Relaxed structures: Im-3m Na(111) on Pmmn TaNi3(100)

3 cells of Na(111) on 4 of TaNi3(100), with [11-2] along [010]; the film is strained by +1.3% and −1.6% in the plane and +0.4% along its normal. The learned potential PET-MAD placed the film on the substrate, for up to three pairs of terminations. DFT then relaxed up to 6 Å on each side of the interface, with the rest of the substrate held and the rest of the film rigid, and the same atoms of each slab alone.

The interface (Na30Ni72Ta24), relaxed in r2SCAN+rVV10:
126
Lattice="0 10.0858 0 -8.9857 -5.0429 0 0 0 35.84" pbc="T T F"
Ni -7.466 -3.743 6.701
Ni -5.258 -2.521 6.692
Ni -7.465 -1.297 6.699
Ni -2.973 -1.297 6.699
Ni -7.466 1.3 6.701
Ni -2.973 1.3 6.701
Ni -5.258 2.522 6.692
Ni -0.765 2.522 6.692
Ni -7.465 3.746 6.699
Ni -2.973 3.746 6.699
Ni -2.973 6.343 6.701
Ni -0.765 7.565 6.692
Ta -5.178 0.001 6.761
Ta -0.685 0.001 6.761
Ta -5.178 5.044 6.761
Ta -0.685 5.044 6.761
Ta -8.311 -2.52 8.75
Ta -8.311 2.523 8.75
Ta -3.818 2.523 8.75
Ta -3.818 7.566 8.75
Ni -6.023 -1.256 8.767
Ni -8.197 0.001 8.76
Ni -3.704 0.001 8.76
Ni -6.022 1.256 8.768
Ni -1.529 1.256 8.768
Ni -6.023 3.787 8.767
Ni -1.53 3.787 8.767
Ni -8.197 5.044 8.76
Ni -3.704 5.044 8.76
Ni -6.022 6.299 8.768
Ni -1.529 6.299 8.768
Ni -1.53 8.829 8.767
Ni -7.451 -3.786 10.855
Ni -5.305 -2.521 10.859
Ni -7.451 -1.257 10.855
Ni -2.958 -1.257 10.855
Ta -5.172 0.001 10.864
Ta -0.679 0.001 10.864
Ni -7.451 1.257 10.855
Ni -2.958 1.257 10.855
Ni -5.305 2.522 10.859
Ni -0.812 2.522 10.859
Ni -7.451 3.786 10.855
Ni -2.958 3.786 10.855
Ta -5.172 5.044 10.864
Ta -0.679 5.044 10.864
Ni -2.958 6.3 10.855
Ni -0.812 7.565 10.859
Ta -8.293 -2.519 12.946
Ni -1.538 1.269 12.947
Ta -3.819 2.525 12.944
Ni -6.023 -1.258 12.971
Ni -8.166 0.003 12.957
Ni -3.684 -0.001 12.963
Ni -6.028 1.265 12.972
Ta -8.3 2.522 12.958
Ni -6.026 3.786 12.973
Ni -1.537 3.785 12.954
Ni -8.161 5.044 12.95
Ni -3.685 5.048 12.968
Ni -6.022 6.308 12.972
Ni -1.538 6.311 12.963
Ta -3.816 7.564 12.957
Ni -1.539 8.82 12.955
Ni -7.438 -3.786 15.043
Ni -7.44 -1.253 15.05
Ni -2.953 -1.262 15.045
Ta -0.669 -0.008 15.032
Ni -2.965 1.262 15.012
Ni -0.79 2.525 15.008
Ni -2.964 3.786 15.028
Ni -5.289 -2.519 15.072
Ta -5.165 0 15.107
Ni -7.442 1.257 15.062
Ni -5.292 2.524 15.062
Ni -7.44 3.784 15.06
Ta -5.163 5.044 15.115
Ta -0.667 5.051 15.058
Ni -2.956 6.303 15.053
Ni -0.796 7.566 15.058
Ta -8.287 -2.522 17.032
Ni -1.502 1.244 17.025
Ta -3.807 2.517 17.038
Ni -1.508 3.782 17.05
Ni -8.21 -0.013 17.146
Ni -3.639 0.013 17.113
Ta -8.284 2.52 17.057
Ni -8.219 5.055 17.103
Ta -3.803 7.567 17.06
Ni -1.494 8.861 17.147
Ni -6.008 -1.242 17.204
Ni -5.991 1.233 17.207
Ni -5.993 3.805 17.215
Ni -3.658 5.029 17.154
Ni -6.011 6.282 17.203
Ni -1.502 6.277 17.158
Na -4.538 -0.451 19.62
Na -1.506 0.859 19.588
Na -1.468 4.434 19.572
Na -7.499 0.789 19.733
Na -7.513 4.546 19.657
Na -4.523 5.797 19.706
Na -1.538 7.698 19.786
Na -7.197 -2.333 20.036
Na -4.749 2.728 20.063
Na -1.443 2.531 22.435
Na -4.31 -2.377 22.456
Na -7.603 2.648 22.481
Na -7.369 -4.093 23.297
Na -4.512 0.961 23.302
Na -1.464 5.892 23.261
Na -7.442 -0.731 24.5
Na -1.452 -0.731 24.5
Na -4.447 4.311 24.5
Na -4.446 -2.396 25.751
Na -7.442 2.647 25.751
Na -1.451 2.647 25.751
Na -7.44 -4.062 27.049
Na -4.445 0.981 27.049
Na -1.45 6.023 27.049
Na -7.439 -0.681 28.039
Na -1.449 -0.682 28.039
Na -4.444 4.361 28.039
Na -4.436 -2.331 29.233
Na -7.431 2.712 29.233
Na -1.441 2.712 29.233

The strained slab of Im-3m Na(111) alone (Na30), relaxed in r2SCAN+rVV10:
30
Lattice="0 10.0858 0 -8.9857 -5.0429 0 0 0 24" pbc="T T F"
Na -7.438 2.51 6.714
Na -1.46 2.511 6.709
Na -4.453 7.542 6.713
Na -4.446 0.854 7.996
Na -7.447 5.905 8.001
Na -1.45 5.907 7.997
Na -7.441 -0.806 8.893
Na -1.449 -0.809 8.895
Na -4.444 4.236 8.894
Na -4.446 -2.468 10.231
Na -7.44 2.575 10.23
Na -1.453 2.575 10.229
Na -7.44 -4.127 11.524
Na -4.448 0.918 11.524
Na -1.449 5.96 11.529
Na -7.44 -0.741 12.558
Na -1.449 -0.741 12.558
Na -4.444 4.302 12.558
Na -4.444 -2.405 13.808
Na -7.439 2.638 13.808
Na -1.449 2.638 13.808
Na -7.438 -4.072 15.107
Na -4.442 0.971 15.107
Na -1.447 6.014 15.107
Na -7.437 -0.691 16.097
Na -1.446 -0.691 16.097
Na -4.442 4.352 16.097
Na -4.434 -2.34 17.291
Na -7.429 2.703 17.291
Na -1.438 2.703 17.291
